Relaxed point defects in CsGe (P-43n)

Each is one defect in a periodic cell, named by the atoms that it adds and removes. Nearby atoms may have rearranged, and its site needn't be the most stable one. Unless it was free, the lattice is the bulk crystal's, which may come from another functional.

One Ge vacancy (Cs32Ge31, charge -2), relaxed in r2SCAN:
63
Lattice="13.7646 0 0 0 13.7646 0 0 0 13.7646" pbc="T T T"
Cs 4.494 1.769 0.806
Ge 4.316 5.824 0.823
Ge 9.379 7.89 0.842
Cs 9.174 11.848 0.85
Ge 11.17 6.063 0.974
Ge 2.539 7.664 0.966
Ge 13.131 13.165 1.241
Cs 0.787 4.49 1.755
Cs 12.846 9.224 1.957
Cs 7.751 4.892 2.171
Cs 5.954 8.783 2.223
Cs 2.344 11.328 2.265
Cs 11.366 2.302 2.384
Ge 7.668 0.95 2.534
Ge 6.019 12.719 2.533
Ge 5.827 0.799 4.307
Ge 7.821 12.897 4.337
Cs 1.748 0.789 4.423
Cs 4.523 4.521 4.524
Cs 9.142 9.19 4.56
Cs 11.766 12.818 4.629
Cs 11.502 5.99 4.909
Cs 2.17 7.752 4.902
Ge 0.805 4.301 5.815
Cs 8.774 2.214 5.939
Ge 7.747 5.956 5.926
Ge 12.729 2.532 6.01
Ge 5.912 7.759 5.966
Ge 12.889 9.409 5.954
Cs 4.902 11.511 6.001
Ge 0.968 11.182 6.063
Cs 4.888 2.167 7.743
Ge 0.962 2.524 7.654
Ge 12.909 4.328 7.819
Ge 5.95 5.923 7.765
Ge 7.752 7.758 7.764
Ge 12.807 11.192 7.796
Cs 8.889 11.497 7.819
Ge 0.853 9.389 7.892
Cs 2.216 5.939 8.77
Cs 11.505 7.805 8.899
Cs 11.823 0.861 9.112
Cs 9.194 4.553 9.142
Cs 4.546 9.157 9.209
Cs 1.955 12.868 9.23
Ge 7.883 0.85 9.383
Ge 5.944 12.892 9.42
Ge 6.065 0.985 11.181
Ge 7.786 12.816 11.199
Cs 2.272 2.365 11.384
Cs 5.999 4.904 11.515
Cs 7.813 8.899 11.494
Cs 12.812 4.619 11.787
Cs 0.864 9.113 11.836
Cs 11.861 11.83 11.784
Ge 2.547 6.011 12.74
Ge 11.192 7.789 12.806
Cs 4.601 11.802 12.818
Cs 9.267 1.951 12.859
Ge 9.41 5.949 12.882
Ge 4.347 7.817 12.917
Ge 13.134 1.241 13.177
Ge 1.245 13.239 13.251

One Ge vacancy (Cs32Ge31, charge -4), relaxed in r2SCAN:
63
Lattice="13.7646 0 0 0 13.7646 0 0 0 13.7646" pbc="T T T"
Ge 4.44 6.087 0.768
Ge 2.672 7.93 0.849
Ge 9.475 7.996 0.756
Ge 0.855 0.9 0.935
Cs 4.59 2.03 0.89
Ge 11.193 6.094 0.929
Cs 9.148 11.948 0.932
Ge 12.834 12.811 1.054
Cs 0.957 4.732 1.698
Cs 12.974 9.068 1.9
Cs 7.958 5.055 2.248
Cs 6.13 8.992 2.161
Cs 11.458 2.303 2.425
Cs 2.285 11.661 2.447
Ge 7.722 1.09 2.549
Ge 6.054 12.871 2.522
Ge 7.91 12.966 4.288
Ge 5.921 0.881 4.356
Cs 4.88 4.637 4.431
Cs 9.491 8.996 4.543
Cs 2.59 8.045 4.684
Cs 11.874 12.879 4.771
Cs 1.759 1.192 4.873
Cs 12.121 5.717 5.24
Ge 6.163 7.874 5.846
Ge 13.056 9.342 5.802
Ge 7.978 6.037 6.009
Cs 4.99 11.571 6.007
Cs 8.887 2.305 6.102
Ge 1.021 11.218 6.091
Ge 12.512 2.313 6.367
Ge 6.003 6.06 7.656
Ge 12.802 11.021 7.735
Cs 8.818 11.543 7.723
Cs 4.937 2.292 7.774
Ge 7.844 7.86 7.794
Ge 0.921 9.288 7.788
Ge 0.6 2.302 8.114
Cs 1.894 5.679 8.087
Ge 12.357 3.879 8.407
Cs 11.512 7.647 8.796
Cs 4.427 9.014 9.074
Cs 1.79 12.854 9.199
Cs 11.594 0.516 9.331
Cs 9.018 4.578 9.276
Ge 7.749 0.804 9.427
Ge 5.826 12.854 9.493
Ge 5.958 0.973 11.241
Ge 7.686 12.799 11.265
Cs 2.143 2.254 11.382
Cs 5.863 4.996 11.389
Cs 7.77 8.932 11.397
Cs 0.91 9.114 11.643
Cs 11.4 11.312 11.598
Cs 12.914 4.606 11.816
Cs 9.161 2.061 12.75
Ge 2.663 6.197 12.668
Ge 11.247 7.742 12.694
Ge 4.457 8.007 12.789
Ge 12.741 0.81 12.945
Ge 9.383 6.011 12.865
Cs 4.532 11.831 12.885
Ge 0.808 12.78 12.927

One Ge vacancy (Cs32Ge31, charge +1, atomic moments summing to 0.3 μB), relaxed in r2SCAN:
63
Lattice="13.7646 0 0 0 13.7646 0 0 0 13.7646" pbc="T T T"
Ge 4.321 5.885 0.844
Ge 0.916 0.9 0.92
Cs 4.653 1.927 0.876
Ge 9.442 7.878 0.863
Cs 9.109 11.847 0.901
Ge 12.865 12.847 0.912
Ge 11.209 6.032 1.006
Ge 2.532 7.711 0.973
Cs 0.862 4.614 1.815
Cs 12.866 9.127 1.948
Cs 11.407 2.29 2.243
Cs 7.807 4.948 2.205
Cs 6.003 8.816 2.206
Cs 2.317 11.419 2.225
Ge 7.723 1.005 2.55
Ge 6.039 12.797 2.574
Ge 7.883 12.95 4.345
Ge 5.913 0.868 4.355
Cs 4.705 4.536 4.528
Cs 1.996 0.784 4.614
Cs 9.143 9.223 4.567
Cs 11.837 12.85 4.603
Cs 2.368 7.892 4.871
Cs 11.431 6.033 4.988
Ge 5.967 7.8 5.94
Ge 12.932 9.383 5.887
Cs 8.867 2.266 5.999
Ge 13.038 2.877 5.962
Ge 7.773 5.971 5.974
Ge 0.991 11.181 6.023
Cs 4.987 11.53 6.002
Ge 1.008 2.706 7.603
Ge 12.787 11.178 7.712
Cs 4.986 2.232 7.8
Ge 5.913 5.982 7.757
Ge 7.747 7.787 7.789
Cs 8.824 11.503 7.784
Ge 0.857 9.398 7.857
Ge 12.651 4.16 8.038
Cs 2.149 5.978 8.822
Cs 11.457 7.801 8.877
Cs 1.965 12.843 9.13
Cs 11.813 0.813 9.228
Cs 9.075 4.585 9.248
Cs 4.588 9.183 9.197
Ge 7.877 0.832 9.416
Ge 5.912 12.905 9.432
Ge 6.053 0.98 11.207
Ge 7.744 12.777 11.212
Cs 2.307 2.3 11.466
Cs 5.967 4.946 11.522
Cs 7.781 8.826 11.536
Cs 11.46 11.404 11.527
Cs 12.818 4.624 11.84
Cs 0.903 9.128 11.828
Cs 9.11 1.954 12.846
Ge 2.55 6.032 12.76
Ge 11.232 7.725 12.808
Ge 0.91 12.862 12.849
Ge 12.856 0.913 12.873
Ge 9.43 5.917 12.933
Ge 4.33 7.86 12.927
Cs 4.664 11.835 12.861

One Ge vacancy (Cs32Ge31, charge -3, atomic moments summing to 0.2 μB), relaxed in r2SCAN:
63
Lattice="13.7646 0 0 0 13.7646 0 0 0 13.7646" pbc="T T T"
Ge 4.443 6.055 0.792
Ge 9.493 7.99 0.752
Ge 0.865 0.902 0.93
Cs 4.569 2.007 0.887
Ge 11.203 6.084 0.923
Ge 2.673 7.897 0.878
Cs 9.149 11.961 0.935
Ge 12.845 12.824 1.056
Cs 0.915 4.717 1.699
Cs 12.978 9.088 1.901
Cs 7.94 5.064 2.227
Cs 6.14 8.99 2.164
Cs 11.46 2.294 2.43
Ge 7.697 1.098 2.533
Cs 2.29 11.665 2.453
Ge 6.038 12.87 2.53
Ge 5.899 0.899 4.347
Ge 7.896 13.001 4.29
Cs 4.864 4.618 4.438
Cs 9.46 9.05 4.537
Cs 2.592 8.054 4.705
Cs 11.872 12.875 4.781
Cs 1.76 1.175 4.897
Cs 12.022 5.746 5.18
Ge 6.137 7.869 5.838
Ge 13.056 9.32 5.801
Ge 7.97 6.05 5.983
Cs 4.99 11.595 6.022
Cs 8.892 2.308 6.101
Ge 1.018 11.196 6.103
Ge 12.538 2.367 6.321
Ge 6.001 6.038 7.643
Ge 12.785 10.997 7.735
Cs 8.81 11.556 7.731
Cs 4.949 2.278 7.78
Ge 7.809 7.869 7.777
Ge 0.912 9.277 7.801
Ge 0.624 2.346 8.114
Cs 1.921 5.714 8.14
Ge 12.382 3.928 8.336
Cs 11.474 7.644 8.787
Cs 4.443 9.021 9.09
Cs 1.783 12.857 9.197
Cs 11.629 0.545 9.293
Cs 9.027 4.563 9.263
Ge 7.761 0.806 9.436
Ge 5.831 12.856 9.497
Ge 5.972 0.962 11.25
Ge 7.696 12.789 11.262
Cs 2.185 2.247 11.392
Cs 5.879 4.98 11.396
Cs 7.784 8.922 11.408
Cs 11.411 11.325 11.591
Cs 0.923 9.11 11.67
Cs 12.894 4.551 11.781
Ge 2.66 6.173 12.701
Ge 11.271 7.732 12.695
Cs 9.161 2.043 12.769
Ge 4.463 7.979 12.825
Ge 12.758 0.81 12.935
Ge 9.402 6.006 12.857
Cs 4.538 11.828 12.886
Ge 0.824 12.777 12.933

One interstitial Ge atom (Cs32Ge33, charge +2), relaxed in r2SCAN:
65
Lattice="13.7646 0 0 0 13.7646 0 0 0 13.7646" pbc="T T T"
Ge 0.98 0.917 0.828
Cs 4.275 2.381 0.812
Cs 9.576 11.46 0.756
Ge 12.848 12.961 0.829
Ge 4.382 6.028 0.899
Ge 9.457 7.816 0.903
Ge 11.268 6.028 0.957
Ge 2.578 7.827 0.96
Ge 6.915 0.036 1.138
Cs 0.969 4.818 1.953
Cs 12.87 9.048 1.955
Cs 11.833 2.493 2.297
Cs 7.813 5 2.264
Cs 6.033 8.835 2.276
Cs 1.983 11.369 2.29
Ge 8.377 1.237 2.696
Ge 5.445 12.6 2.692
Ge 6.106 1.001 3.841
Ge 7.756 12.778 3.77
Cs 1.969 0.929 4.565
Cs 4.587 4.726 4.638
Cs 9.254 9.119 4.628
Cs 11.837 12.928 4.556
Cs 11.571 5.995 4.937
Cs 2.267 7.866 4.942
Ge 0.881 4.375 5.848
Ge 12.946 9.49 5.851
Ge 12.844 2.565 6.005
Ge 7.826 6.021 6.039
Ge 6.005 7.841 6.042
Ge 0.973 11.307 6.001
Cs 8.95 2.391 6.134
Cs 4.865 11.471 6.139
Ge 1.062 2.579 7.666
Ge 12.757 11.291 7.665
Ge 12.98 4.346 7.838
Ge 0.845 9.528 7.839
Cs 4.978 2.345 7.909
Ge 6.008 6.017 7.86
Ge 7.815 7.837 7.865
Cs 8.824 11.512 7.906
Cs 2.237 6.052 8.788
Cs 11.592 7.821 8.787
Cs 11.901 0.99 9.098
Cs 1.921 12.882 9.102
Cs 9.257 4.723 9.318
Cs 4.58 9.141 9.327
Ge 7.912 0.901 9.697
Ge 5.879 12.956 9.697
Cs 2.243 2.338 11.314
Cs 11.623 11.529 11.285
Ge 6.055 1.051 11.425
Ge 7.751 12.79 11.413
Cs 6.029 5.002 11.587
Cs 7.8 8.843 11.594
Cs 12.941 4.747 11.814
Cs 0.902 9.112 11.817
Ge 12.92 0.989 12.775
Ge 2.631 6.074 12.8
Ge 11.208 7.787 12.804
Ge 0.911 12.885 12.779
Cs 9.373 2.049 12.912
Ge 9.465 5.915 12.927
Ge 4.384 7.937 12.933
Cs 4.452 11.786 12.915

One interstitial Ge atom (Cs32Ge33, charge -2), relaxed in r2SCAN:
65
Lattice="13.7646 0 0 0 13.7646 0 0 0 13.7646" pbc="T T T"
Ge 10.536 4.36 0.284
Ge 9.311 8.224 0.849
Ge 12.994 12.819 0.848
Ge 1.083 0.834 0.894
Cs 4.711 1.926 0.885
Ge 4.261 5.87 0.909
Cs 9.17 11.818 0.869
Ge 2.456 7.669 1
Ge 11.342 6.608 1.116
Cs 0.514 4.559 1.677
Cs 12.932 9.35 2.072
Cs 7.753 5.168 2.224
Cs 5.93 8.821 2.296
Cs 2.396 11.424 2.288
Cs 11.451 1.91 2.424
Ge 7.673 0.878 2.613
Ge 5.99 12.683 2.589
Ge 5.845 0.725 4.397
Ge 7.808 12.795 4.384
Cs 4.597 4.514 4.522
Cs 1.927 0.837 4.611
Cs 9.177 9.08 4.57
Cs 11.794 12.734 4.701
Cs 11.447 5.834 4.804
Cs 2.127 7.649 4.87
Ge 0.801 4.239 5.827
Cs 8.803 2.208 5.957
Ge 5.922 7.689 6.016
Ge 12.876 9.353 5.971
Ge 0.965 11.118 6.023
Cs 4.882 11.389 6.017
Ge 12.766 2.437 6.052
Ge 7.771 5.904 6.057
Ge 0.971 2.523 7.722
Cs 4.912 2.236 7.779
Ge 12.884 4.297 7.803
Ge 12.807 11.179 7.764
Cs 8.787 11.438 7.787
Ge 5.949 5.893 7.868
Ge 7.723 7.743 7.852
Ge 0.842 9.366 7.893
Cs 2.208 5.917 8.773
Cs 11.405 7.781 8.882
Cs 1.939 12.868 9.12
Cs 11.824 0.98 9.228
Cs 4.507 9.089 9.249
Ge 7.83 0.79 9.379
Cs 9.174 4.514 9.367
Ge 5.822 12.901 9.364
Ge 7.653 12.703 11.125
Ge 6.028 0.946 11.181
Cs 11.507 11.609 11.426
Cs 2.29 2.37 11.461
Cs 7.695 8.92 11.502
Cs 6.123 4.966 11.712
Cs 12.87 5.159 11.678
Cs 0.86 9.166 11.896
Ge 13.059 0.926 12.844
Ge 2.565 6.033 12.757
Ge 9.411 6.303 12.798
Ge 11.138 8.297 12.846
Ge 1.067 12.78 12.833
Cs 9.245 1.468 12.922
Cs 4.673 11.791 12.869
Ge 4.323 7.864 13.012

One interstitial Ge atom (Cs32Ge33, charge +1, atomic moments summing to 0.5 μB), relaxed in r2SCAN:
65
Lattice="13.7646 0 0 0 13.7646 0 0 0 13.7646" pbc="T T T"
Cs 9.635 11.466 0.724
Ge 1.005 0.936 0.816
Cs 4.477 2.264 0.817
Ge 12.892 12.958 0.83
Ge 4.396 6.014 0.889
Ge 9.458 7.822 0.875
Ge 11.275 6.036 0.951
Ge 2.564 7.785 0.971
Ge 7.005 13.551 1.351
Cs 0.989 4.727 1.939
Cs 12.876 9.039 1.961
Cs 11.743 2.464 2.27
Cs 7.812 5.068 2.283
Cs 5.986 8.962 2.262
Cs 1.991 11.339 2.265
Ge 8.173 1.382 2.832
Ge 5.254 12.778 2.9
Ge 7.713 12.787 3.869
Ge 6.068 1.006 4.208
Cs 2.018 0.911 4.575
Cs 4.61 4.705 4.637
Cs 9.235 9.124 4.609
Cs 11.825 12.952 4.568
Cs 11.562 5.977 4.934
Cs 2.281 7.868 4.949
Ge 0.904 4.388 5.856
Ge 12.924 9.475 5.857
Ge 12.874 2.57 5.985
Ge 6.011 7.862 6.034
Ge 0.953 11.29 5.999
Cs 8.926 2.381 6.148
Ge 7.824 6.03 6.05
Cs 4.856 11.513 6.184
Ge 1.071 2.586 7.668
Ge 12.744 11.28 7.665
Ge 12.982 4.347 7.828
Ge 0.831 9.518 7.844
Cs 8.809 11.536 7.784
Cs 4.985 2.358 7.871
Ge 6 6.044 7.858
Ge 7.815 7.855 7.862
Cs 2.25 6.056 8.8
Cs 11.566 7.804 8.792
Cs 11.884 0.996 9.086
Cs 1.93 12.899 9.087
Cs 9.233 4.675 9.302
Cs 4.59 9.194 9.314
Ge 7.924 0.882 9.502
Ge 5.903 12.974 9.503
Cs 11.618 11.539 11.247
Ge 6.097 1.033 11.279
Cs 2.306 2.339 11.336
Ge 7.758 12.788 11.254
Cs 6.029 5 11.568
Cs 7.8 8.853 11.571
Cs 12.938 4.712 11.807
Cs 0.916 9.128 11.825
Ge 12.929 0.985 12.771
Ge 2.633 6.064 12.795
Ge 11.215 7.778 12.783
Ge 0.941 12.892 12.772
Cs 9.25 1.912 12.942
Ge 9.472 5.898 12.921
Ge 4.37 7.943 12.938
Cs 4.576 11.879 12.917

One interstitial Ge atom (Cs32Ge33, charge -1, atomic moments summing to 0.4 μB), relaxed in r2SCAN:
65
Lattice="13.7646 0 0 0 13.7646 0 0 0 13.7646" pbc="T T T"
Ge 10.522 4.517 0.331
Ge 9.335 7.991 0.783
Ge 1.025 0.879 0.915
Cs 4.685 1.908 0.89
Ge 4.283 5.883 0.862
Cs 9.149 11.771 0.889
Ge 12.928 12.876 0.862
Ge 2.512 7.724 0.98
Ge 11.472 6.595 1.316
Cs 0.685 4.616 1.794
Cs 12.952 9.421 2.065
Cs 7.694 5.038 2.233
Cs 5.94 8.808 2.281
Cs 2.405 11.482 2.299
Cs 11.481 2.009 2.456
Ge 7.689 0.898 2.588
Ge 6.017 12.693 2.561
Ge 5.853 0.734 4.366
Ge 7.832 12.82 4.359
Cs 9.178 9.062 4.523
Cs 4.527 4.517 4.551
Cs 1.916 0.843 4.66
Cs 11.801 12.775 4.729
Cs 2.095 7.69 4.887
Cs 11.474 5.9 4.966
Ge 0.82 4.252 5.875
Cs 8.791 2.201 5.955
Ge 7.735 5.919 5.99
Ge 5.894 7.713 5.959
Ge 12.833 9.392 5.989
Cs 4.901 11.41 6.001
Ge 12.768 2.469 6.087
Ge 0.947 11.134 6.058
Cs 4.918 2.206 7.769
Ge 0.982 2.524 7.76
Ge 5.913 5.916 7.798
Ge 7.702 7.754 7.792
Ge 12.788 11.2 7.797
Cs 8.804 11.446 7.761
Ge 12.912 4.304 7.857
Ge 0.805 9.367 7.907
Cs 2.223 5.942 8.789
Cs 11.4 7.773 8.932
Cs 1.939 12.857 9.145
Cs 11.816 0.941 9.202
Cs 9.129 4.51 9.211
Cs 4.514 9.113 9.209
Ge 7.833 0.779 9.39
Ge 5.841 12.872 9.375
Ge 7.663 12.699 11.147
Ge 6.017 0.929 11.179
Cs 2.337 2.336 11.471
Cs 7.731 8.924 11.49
Cs 11.497 11.561 11.452
Cs 6.019 4.957 11.569
Cs 12.941 4.885 11.709
Cs 0.874 9.17 11.874
Ge 9.388 6.199 12.598
Ge 13.016 0.959 12.843
Ge 2.554 6.074 12.751
Cs 9.184 1.567 12.905
Ge 11.212 8.068 12.891
Cs 4.647 11.775 12.856
Ge 1.015 12.822 12.86
Ge 4.351 7.873 12.965

Cs in place of one Ge atom (Cs33Ge31, charge +1, atomic moments summing to 0.6 μB), loosely relaxed in r2SCAN:
64
Lattice="13.7646 0 0 0 13.7646 0 0 0 13.7646" pbc="T T T"
Ge 9.494 7.872 0.828
Ge 0.88 0.891 0.884
Cs 4.615 1.91 0.883
Ge 4.354 5.889 0.89
Cs 9.112 11.863 0.909
Ge 12.83 12.837 0.92
Ge 11.222 5.989 0.955
Ge 2.559 7.709 0.973
Cs 0.807 4.572 1.696
Cs 12.9 9.095 1.908
Cs 7.833 4.924 2.132
Cs 6.14 8.825 2.101
Cs 2.277 11.588 2.179
Cs 11.417 2.226 2.336
Ge 7.692 0.995 2.552
Ge 6.02 12.768 2.586
Ge 7.876 12.94 4.342
Ge 5.891 0.847 4.357
Cs 4.804 4.515 4.496
Cs 2.902 8.619 4.527
Cs 9.181 9.262 4.601
Cs 1.894 0.819 4.705
Cs 11.826 12.78 4.665
Cs 11.146 5.895 4.854
Cs 1.089 5.747 5.678
Ge 13.089 9.211 5.764
Ge 6.036 7.828 5.944
Cs 8.849 2.216 6.032
Ge 12.811 2.685 6.011
Ge 7.76 5.94 5.994
Ge 0.984 11.158 6.035
Cs 5.031 11.621 6.084
Ge 0.929 2.71 7.718
Ge 5.883 5.995 7.745
Ge 1.004 9.221 7.726
Ge 12.813 10.903 7.692
Cs 4.929 2.228 7.819
Ge 7.782 7.742 7.813
Cs 8.815 11.486 7.84
Ge 12.658 4.178 8.026
Cs 11.491 7.702 8.842
Cs 11.823 0.719 9.091
Cs 1.898 12.755 9.139
Cs 9.083 4.523 9.224
Cs 2.333 5.927 9.205
Cs 4.611 9.189 9.177
Ge 7.844 0.808 9.431
Ge 5.876 12.891 9.472
Ge 6.044 0.966 11.241
Ge 7.726 12.762 11.235
Cs 2.286 2.202 11.432
Cs 7.806 8.818 11.505
Cs 11.431 11.377 11.523
Cs 6.01 4.903 11.55
Cs 12.801 4.533 11.762
Cs 0.914 9.1 11.811
Ge 12.813 0.87 12.85
Cs 9.144 1.933 12.845
Ge 2.585 5.995 12.811
Ge 11.278 7.684 12.766
Ge 0.863 12.817 12.848
Ge 9.442 5.917 12.885
Ge 4.358 7.82 12.913
Cs 4.647 11.8 12.866

Cs in place of one Ge atom (Cs33Ge31, charge +3), loosely relaxed in r2SCAN:
64
Lattice="13.7646 0 0 0 13.7646 0 0 0 13.7646" pbc="T T T"
Ge 0.845 0.89 0.856
Cs 4.625 1.905 0.899
Ge 4.316 5.877 0.927
Ge 9.473 7.836 0.874
Cs 9.066 11.851 0.931
Ge 12.799 12.838 0.875
Ge 11.186 5.939 0.988
Ge 2.484 7.67 1.032
Cs 0.791 4.539 1.791
Cs 12.842 9.082 1.941
Cs 2.227 11.536 1.971
Cs 6.141 8.799 2.053
Cs 7.783 4.885 2.172
Cs 11.349 2.197 2.256
Ge 7.666 0.969 2.547
Ge 5.979 12.748 2.633
Ge 5.894 0.863 4.373
Cs 3.059 8.898 4.441
Ge 7.87 12.941 4.354
Cs 4.775 4.512 4.493
Cs 2.01 0.683 4.564
Cs 9.055 9.283 4.615
Cs 11.804 12.706 4.585
Cs 11.061 5.975 4.786
Cs 1.183 6.154 5.711
Ge 13.009 9.254 5.822
Cs 8.831 2.2 6.007
Ge 12.921 2.779 5.966
Ge 7.728 5.892 6.04
Ge 5.985 7.763 5.977
Ge 0.956 11.159 6.077
Cs 5.097 11.667 6.143
Ge 0.903 2.697 7.673
Ge 12.79 10.954 7.743
Cs 5.001 2.2 7.82
Ge 5.858 5.946 7.797
Ge 7.735 7.715 7.843
Ge 0.944 9.224 7.774
Cs 8.829 11.44 7.862
Ge 12.713 4.146 7.983
Cs 11.401 7.758 8.896
Cs 4.615 9.217 9.179
Cs 1.975 12.679 9.196
Cs 11.702 0.585 9.288
Cs 9.031 4.527 9.271
Cs 2.462 5.937 9.344
Ge 7.874 0.819 9.419
Ge 5.914 12.889 9.479
Ge 6.081 0.976 11.233
Ge 7.768 12.771 11.227
Cs 2.309 2.208 11.509
Cs 7.745 8.78 11.548
Cs 5.983 4.883 11.638
Cs 11.379 11.267 11.624
Cs 12.77 4.565 11.833
Cs 0.87 9.078 11.849
Ge 12.764 0.903 12.837
Ge 11.232 7.651 12.806
Ge 0.804 12.852 12.774
Cs 9.091 1.945 12.875
Ge 2.508 5.94 12.896
Ge 9.404 5.879 12.929
Ge 4.26 7.802 12.949
Cs 4.705 11.825 12.851

Cs in place of one Ge atom (Cs33Ge31, charge -1), relaxed in r2SCAN:
64
Lattice="13.7646 0 0 0 13.7646 0 0 0 13.7646" pbc="T T T"
Ge 9.464 7.897 0.831
Ge 0.902 0.891 0.887
Cs 4.602 1.935 0.887
Ge 4.359 5.915 0.893
Cs 9.159 11.868 0.913
Ge 12.847 12.84 0.936
Ge 11.199 6.02 0.973
Ge 2.57 7.741 0.957
Cs 0.789 4.6 1.704
Cs 12.91 9.098 1.931
Cs 6.12 8.861 2.14
Cs 7.828 4.948 2.2
Cs 2.289 11.611 2.267
Cs 11.48 2.239 2.444
Ge 7.711 0.996 2.548
Ge 6.03 12.78 2.565
Ge 5.9 0.852 4.345
Ge 7.879 12.934 4.333
Cs 4.728 4.522 4.568
Cs 2.803 8.482 4.573
Cs 9.25 9.2 4.609
Cs 11.849 12.805 4.7
Cs 1.849 0.872 4.771
Cs 11.251 5.826 4.985
Cs 1.091 5.524 5.565
Ge 13.089 9.195 5.757
Ge 6.032 7.848 5.945
Ge 12.796 2.663 5.956
Ge 7.756 5.957 5.988
Ge 0.984 11.146 6.034
Cs 8.879 2.216 6.061
Cs 5.004 11.615 6.077
Ge 1.014 2.688 7.695
Ge 0.992 9.209 7.724
Ge 12.804 10.89 7.686
Cs 4.865 2.226 7.824
Ge 5.89 6.017 7.753
Ge 7.791 7.765 7.804
Cs 8.838 11.508 7.825
Ge 12.702 4.217 8.007
Cs 11.532 7.636 8.813
Cs 11.919 0.815 8.977
Cs 2.159 5.886 9.083
Cs 1.863 12.771 9.12
Cs 9.097 4.514 9.221
Cs 4.537 9.123 9.173
Ge 7.836 0.801 9.447
Ge 5.876 12.877 9.49
Ge 6.041 0.959 11.258
Ge 7.727 12.759 11.258
Cs 2.258 2.213 11.361
Cs 11.455 11.455 11.44
Cs 5.976 4.921 11.52
Cs 7.809 8.837 11.472
Cs 12.79 4.52 11.733
Cs 0.898 9.095 11.793
Ge 2.604 6.024 12.792
Ge 11.252 7.703 12.771
Ge 12.833 0.862 12.854
Cs 9.186 1.948 12.85
Ge 9.414 5.935 12.904
Ge 4.383 7.844 12.912
Cs 4.618 11.797 12.865
Ge 0.879 12.805 12.86

Cs in place of one Ge atom (Cs33Ge31, charge -3), relaxed in r2SCAN:
64
Lattice="13.7646 0 0 0 13.7646 0 0 0 13.7646" pbc="T T T"
Ge 4.455 6.065 0.79
Ge 9.481 7.903 0.806
Ge 0.891 0.851 0.879
Cs 4.635 1.941 0.949
Ge 11.209 6.004 0.949
Ge 2.679 7.885 0.875
Cs 9.194 11.835 0.876
Ge 12.851 12.774 0.973
Cs 0.912 4.637 1.62
Cs 12.961 9.032 1.915
Cs 7.892 4.944 2.135
Cs 6.166 8.923 2.095
Cs 2.31 11.63 2.342
Cs 11.533 2.23 2.454
Ge 6.115 12.768 2.543
Ge 7.803 0.973 2.566
Ge 7.978 12.851 4.299
Ge 6 0.791 4.368
Cs 4.951 4.555 4.466
Cs 2.782 8.299 4.542
Cs 9.305 9.185 4.602
Cs 11.9 12.805 4.72
Cs 1.819 1.033 4.828
Cs 11.252 5.785 4.967
Ge 13.086 9.153 5.74
Cs 1.003 5.406 5.762
Ge 6.085 7.901 5.923
Ge 7.82 6.021 6.046
Ge 1.013 11.082 6.024
Cs 4.993 11.599 6.026
Cs 8.858 2.245 6.074
Ge 12.656 2.558 6.128
Ge 5.882 6.075 7.723
Ge 0.972 9.138 7.718
Ge 12.814 10.845 7.664
Cs 4.793 2.265 7.801
Cs 8.825 11.56 7.801
Ge 0.805 2.603 7.938
Ge 7.785 7.832 7.856
Ge 12.481 4.132 8.158
Cs 11.483 7.633 8.824
Cs 11.744 0.736 9.111
Cs 2.15 5.854 9.127
Cs 4.51 9.18 9.1
Cs 1.775 12.804 9.096
Cs 9.014 4.529 9.247
Ge 7.766 0.842 9.413
Ge 5.814 12.915 9.472
Ge 5.977 1.018 11.226
Ge 7.678 12.809 11.233
Cs 2.223 2.178 11.412
Cs 5.957 4.981 11.48
Cs 7.82 8.901 11.462
Cs 11.462 11.367 11.456
Cs 12.807 4.488 11.742
Cs 0.92 9.119 11.705
Ge 2.661 6.14 12.741
Cs 9.174 1.937 12.84
Ge 11.28 7.694 12.759
Ge 4.426 7.986 12.764
Ge 12.784 0.782 12.878
Ge 9.423 5.945 12.873
Cs 4.6 11.825 12.864
Ge 0.839 12.739 12.863

Cs in place of one Ge atom (Cs33Ge31, charge +2, atomic moments summing to 0.3 μB), loosely relaxed in r2SCAN:
64
Lattice="13.7646 0 0 0 13.7646 0 0 0 13.7646" pbc="T T T"
Ge 0.858 0.883 0.859
Cs 4.624 1.907 0.893
Ge 4.318 5.878 0.922
Ge 9.459 7.835 0.881
Cs 9.085 11.836 0.92
Ge 12.81 12.829 0.882
Ge 11.195 5.958 1.003
Ge 2.493 7.67 1.024
Cs 0.8 4.54 1.787
Cs 12.844 9.077 1.94
Cs 2.24 11.539 2.037
Cs 6.12 8.8 2.08
Cs 7.775 4.884 2.192
Cs 11.364 2.204 2.268
Ge 7.688 0.973 2.547
Ge 5.998 12.76 2.622
Ge 5.909 0.869 4.369
Ge 7.879 12.942 4.355
Cs 4.725 4.523 4.516
Cs 2.977 8.796 4.491
Cs 1.991 0.726 4.605
Cs 9.089 9.26 4.614
Cs 11.827 12.749 4.621
Cs 11.07 5.923 4.858
Cs 1.089 6.047 5.772
Ge 13.024 9.261 5.813
Cs 8.866 2.204 6.025
Ge 12.969 2.746 5.964
Ge 7.709 5.885 6.04
Ge 5.99 7.778 5.969
Ge 0.954 11.176 6.068
Cs 5.076 11.649 6.125
Ge 0.935 2.662 7.602
Ge 12.792 10.957 7.74
Cs 4.985 2.214 7.818
Ge 5.843 5.971 7.798
Ge 7.742 7.717 7.835
Ge 0.959 9.242 7.761
Cs 8.832 11.45 7.863
Ge 12.662 4.182 8.01
Cs 11.446 7.727 8.882
Cs 11.78 0.732 9.209
Cs 4.597 9.2 9.187
Cs 1.941 12.731 9.155
Cs 9.048 4.522 9.278
Cs 2.378 5.903 9.305
Ge 7.871 0.8 9.423
Ge 5.9 12.888 9.475
Ge 6.069 0.971 11.233
Ge 7.749 12.762 11.235
Cs 2.293 2.206 11.467
Cs 7.762 8.778 11.545
Cs 5.984 4.891 11.616
Cs 11.389 11.327 11.551
Cs 12.775 4.557 11.827
Cs 0.865 9.077 11.849
Ge 12.777 0.889 12.842
Ge 11.23 7.656 12.814
Cs 4.681 11.818 12.85
Ge 0.822 12.839 12.786
Cs 9.108 1.94 12.865
Ge 9.405 5.877 12.945
Ge 2.52 5.95 12.875
Ge 4.275 7.802 12.942
